Relaxed surfaces of LiScPd2Te2 (I-42d)

Miller indices refer to the conventional cell with roughly a = 6.3 Å, c = 12.6 Å. A slab's termination, or an adsorbate's site, needn't be the most stable one. Unless it was free, the lattice is the bulk crystal's, which may come from another functional.

A (101) slab (8 Li, 16 Pd, 8 Sc and 16 Te atoms), relaxed in r2SCAN+rVV10:
48
Lattice="6.304 0 0 0 14.0831 0 0 0 26.1744" pbc="T T F"
Pd 4.547 11.708 7.885
Te 2.945 9.672 8.024
Te 0 2.942 8.148
Li 2.986 3.02 8.403
Li 0.048 9.819 8.387
Pd 4.711 7.707 9.01
Pd 1.567 0.803 9.054
Te 0.066 12.7 9.444
Te 3.116 5.601 9.459
Sc 0.058 5.522 9.578
Sc 3.142 12.651 9.661
Pd 1.667 10.583 10.348
Pd 4.77 3.585 10.375
Sc 3.172 8.459 10.928
Sc 0.022 1.478 10.952
Te 3.218 1.451 11.029
Te 0.037 8.472 10.956
Pd 1.58 6.366 11.609
Pd 4.81 13.413 11.6
Te 0.037 4.282 12.447
Li 3.149 4.261 12.383
Li 0.043 11.279 12.386
Te 3.229 11.312 12.426
Pd 1.529 2.129 13.109
Pd 4.681 9.126 13.066
Te 3.189 6.973 13.727
Te 0.077 14.025 13.748
Li 6.301 6.993 13.792
Li 3.195 14.059 13.788
Pd 4.732 4.888 14.566
Pd 1.658 11.925 14.575
Te 0.066 9.804 15.145
Sc 0.02 2.795 15.246
Te 3.189 2.783 15.218
Sc 3.174 9.777 15.222
Pd 4.819 0.671 15.826
Pd 1.618 7.669 15.799
Sc 6.294 12.687 16.514
Sc 3.21 5.732 16.596
Te 6.268 5.653 16.715
Te 3.218 12.637 16.73
Pd 4.719 10.452 17.12
Pd 1.559 3.548 17.164
Li 3.2 1.435 17.788
Li 6.138 8.234 17.771
Te 3.152 8.313 18.026
Te 6.097 1.582 18.15
Pd 1.395 13.63 18.29

A (101) slab (4 Li, 8 Pd, 4 Sc and 8 Te atoms), relaxed in r2SCAN+rVV10 with the first 9 atoms held:
24
Lattice="6.304 0 0 -3.152 7.0415 0 0 0 25.494" pbc="T T F"
Sc 0 1.404 10.973
Te 3.152 1.453 10.998
Pd 1.576 6.369 11.605
Li 3.152 4.22 12.383
Te 0 4.268 12.407
Pd 1.494 2.107 13.087
Li 0 7.035 13.792
Te 3.152 6.986 13.768
Pd -1.576 4.885 14.57
Pd 1.349 4.666 7.867
Te -0.275 2.646 7.991
Li 3.164 2.789 8.375
Pd 1.488 0.764 9.026
Te 3.159 5.615 9.472
Sc -0.061 5.592 9.638
Pd -1.519 3.519 10.331
Sc -0.017 2.778 15.236
Te 3.17 2.785 15.183
Pd 4.723 0.652 15.825
Sc 3.187 5.741 16.589
Te -0.056 5.634 16.735
Pd 1.558 3.54 17.131
Li 2.905 1.218 17.743
Te 0.009 1.318 18

A (001) slab (4 Li, 8 Pd, 4 Sc and 8 Te atoms), relaxed in r2SCAN+rVV10:
24
Lattice="6.304 0 0 0 6.304 0 0 0 27.4934" pbc="T T F"
Pd 1.663 1.537 8.043
Te 6.192 6.179 8.9
Te 3.31 3.289 8.974
Sc 3.201 6.253 9.126
Li 6.216 3.238 9.192
Pd 4.747 1.501 10.631
Pd 1.565 4.805 10.628
Te 0.015 3.145 12.148
Li 3.144 3.144 12.09
Sc 0.003 0 12.157
Te 3.149 0.008 12.231
Pd 4.795 4.722 13.731
Pd 1.509 1.57 13.762
Te 3.156 3.16 15.262
Sc 6.301 3.152 15.336
Te 6.289 6.297 15.345
Li 3.16 6.296 15.403
Pd 4.739 1.653 16.865
Pd 1.557 4.653 16.862
Li 0.088 0.086 18.301
Sc 3.103 3.101 18.368
Te 2.995 0.137 18.52
Te 0.112 3.027 18.594
Pd 4.641 4.689 19.45

A (100) slab (8 Li, 16 Pd, 8 Sc and 16 Te atoms), relaxed in r2SCAN+rVV10:
48
Lattice="6.304 0 0 0 12.5934 0 0 0 27.5081" pbc="T T F"
Pd 1.612 1.771 7.784
Pd 4.572 11.005 7.988
Te 0.006 0.06 8.894
Te 3.33 3.325 8.942
Te 2.93 9.27 8.941
Te 0.004 6.203 9.002
Li 3.009 6.342 9.098
Sc 3.136 0.044 9.165
Sc 6.27 3.283 9.171
Li 0.094 9.196 9.153
Pd 4.763 1.583 10.608
Pd 4.67 7.828 10.629
Pd 1.591 11.059 10.605
Pd 1.61 4.673 10.69
Sc 6.302 6.277 12.098
Sc 3.113 9.435 12.071
Te 6.24 9.489 12.131
Li 6.3 0.001 12.211
Te 3.124 0.065 12.187
Te 0.059 3.084 12.226
Li 3.204 3.136 12.225
Te 3.187 6.227 12.237
Pd 1.538 7.875 13.598
Pd 4.588 10.998 13.723
Pd 4.868 4.701 13.785
Pd 1.614 1.578 13.91
Li 3.156 6.297 15.297
Te 0.028 6.361 15.321
Te 3.093 9.38 15.282
Li 6.252 9.432 15.283
Te 6.269 12.524 15.271
Sc 0.039 3.138 15.437
Te 3.216 3.192 15.377
Sc 3.154 12.573 15.41
Pd 1.542 10.97 16.818
Pd 4.787 1.532 16.879
Pd 1.561 4.762 16.904
Pd 4.693 7.88 16.9
Sc 0.016 6.341 18.343
Sc 3.186 9.58 18.338
Li 0.143 0.046 18.41
Li 3.058 2.899 18.355
Te 3.148 12.5 18.507
Te 0.222 2.974 18.567
Te 3.146 6.357 18.614
Te 6.126 9.622 18.566
Pd 4.884 4.708 19.52
Pd 1.54 8.068 19.724

A (110) slab (6 Li, 12 Pd, 6 Sc and 12 Te atoms), relaxed in r2SCAN+rVV10:
36
Lattice="7.7148 0 0 -2.5636 7.2764 0 0 0 26.1599" pbc="T T F"
Te 5.119 1.897 7.262
Te -0.072 5.574 7.436
Pd -0.065 2.746 7.635
Sc 7.605 0.024 7.721
Li 2.53 3.798 7.698
Pd 2.551 6.581 7.831
Te 1.404 1.787 9.655
Sc -1.248 3.634 9.67
Pd 3.984 2.693 9.752
Te 3.836 5.402 9.766
Pd -1.34 6.319 9.796
Li 1.208 7.253 9.903
Pd 0.09 2.721 11.844
Te 5.251 1.708 11.936
Sc 2.633 3.558 11.939
Te -0.011 5.427 12.013
Li -2.544 7.225 12.047
Pd 2.583 6.234 12.063
Te 1.271 1.788 14.147
Pd 3.865 2.596 14.097
Li -1.262 3.587 14.113
Te 3.969 5.347 14.224
Sc 1.351 7.196 14.221
Pd -1.192 6.36 14.316
Li 2.49 3.615 16.257
Te 5.118 1.764 16.393
Pd -0.058 2.681 16.364
Pd 2.702 6.332 16.408
Te 0.122 5.426 16.505
Sc -2.53 7.272 16.489
Pd 3.833 2.943 18.329
Sc 6.323 3.662 18.439
Li 3.812 0.16 18.461
Pd -1.347 6.384 18.525
Te 1.21 1.936 18.724
Te 3.837 5.535 18.897
